Relaxed crystal structures

ScAl4Bi4 (P2/m), relaxed in r2SCAN+rVV10:
{"group": "P2/m", "cell": {"a": 7.991, "b": 4.168, "c": 55.425, "beta": 91.37}, "sites": [["Al", "2m", 0.622, 0, 0.9825], ["Al", "2m", 0.1221, 0, 0.9825], ["Al", "2n", 0.872, 0.5, 0.9824], ["Al", "2n", 0.3721, 0.5, 0.9824], ["Al", "2m", 0.8659, 0, 0.9451], ["Al", "2m", 0.3658, 0, 0.9452], ["Sc", "2n", 0.6157, 0.5, 0.9448], ["Sc", "2n", 0.1158, 0.5, 0.9448], ["Al", "2m", 0.6098, 0, 0.908], ["Al", "2m", 0.1096, 0, 0.9079], ["Al", "2n", 0.8601, 0.5, 0.9079], ["Al", "2n", 0.3592, 0.5, 0.9078], ["Al", "2m", 0.8538, 0, 0.8712], ["Al", "2m", 0.3531, 0, 0.8712], ["Sc", "2n", 0.6036, 0.5, 0.8713], ["Sc", "2n", 0.1035, 0.5, 0.8709], ["Al", "2m", 0.5973, 0, 0.8337], ["Al", "2m", 0.0972, 0, 0.8327], ["Al", "2n", 0.8466, 0.5, 0.8323], ["Al", "2n", 0.3479, 0.5, 0.8322], ["Bi", "2m", 0.1656, 0, 0.515], ["Bi", "2n", 0.6657, 0.5, 0.515], ["Bi", "2m", 0.4735, 0, 0.5609], ["Bi", "2n", 0.9742, 0.5, 0.561], ["Bi", "2m", 0.8046, 0, 0.591], ["Bi", "2n", 0.3052, 0.5, 0.591], ["Bi", "2m", 0.1123, 0, 0.6371], ["Bi", "2n", 0.6161, 0.5, 0.6372], ["Bi", "2m", 0.444, 0, 0.6669], ["Bi", "2n", 0.9456, 0.5, 0.6674], ["Bi", "2m", 0.7495, 0, 0.7137], ["Bi", "2n", 0.2655, 0.5, 0.7135], ["Bi", "2m", 0.0851, 0, 0.7424], ["Bi", "2n", 0.5895, 0.5, 0.7452], ["Bi", "2m", 0.8347, 0, 0.7952], ["Bi", "2m", 0.3465, 0, 0.7951]]}

ScAl4Bi (I4/mmm), relaxed in r2SCAN+rVV10:
{"group": "I4/mmm", "cell": {"a": 4.011, "c": 30.904}, "sites": [["Al", "4c", 0, 0.5, 0], ["Sc", "4e", 0, 0, 0.0668], ["Al", "4e", 0, 0, 0.4335], ["Al", "8g", 0, 0.5, 0.1362], ["Bi", "4e", 0, 0, 0.296]]}

ScAl4Bi4 (P21/c), relaxed in r2SCAN+rVV10:
{"group": "P2_1/c", "cell": {"a": 55.664, "b": 4.171, "c": 7.97, "beta": 93.34}, "sites": [["Sc", "4e", 0.0554, 0.2501, 0.2727], ["Sc", "4e", 0.129, 0.2498, 0.3026], ["Al", "4e", 0.0175, 0.2499, 0.0072], ["Al", "4e", 0.0179, 0.75, 0.2574], ["Al", "4e", 0.0551, 0.7499, 0.0226], ["Al", "4e", 0.0922, 0.2499, 0.0376], ["Al", "4e", 0.0923, 0.7499, 0.2876], ["Al", "4e", 0.1289, 0.7499, 0.0526], ["Al", "4e", 0.1669, 0.7497, 0.818], ["Al", "4e", 0.1677, 0.2494, 0.0682], ["Bi", "4e", 0.2047, 0.7469, 0.0837], ["Bi", "4e", 0.2565, 0.0203, 0.8518], ["Bi", "4e", 0.2866, 0.5197, 0.6889], ["Bi", "4e", 0.333, 0.0045, 0.5121], ["Bi", "4e", 0.363, 0.5046, 0.3499], ["Bi", "4e", 0.4091, 0.0009, 0.1717], ["Bi", "4e", 0.4391, 0.5009, 0.0099], ["Bi", "4e", 0.485, 0.4998, 0.3308]]}
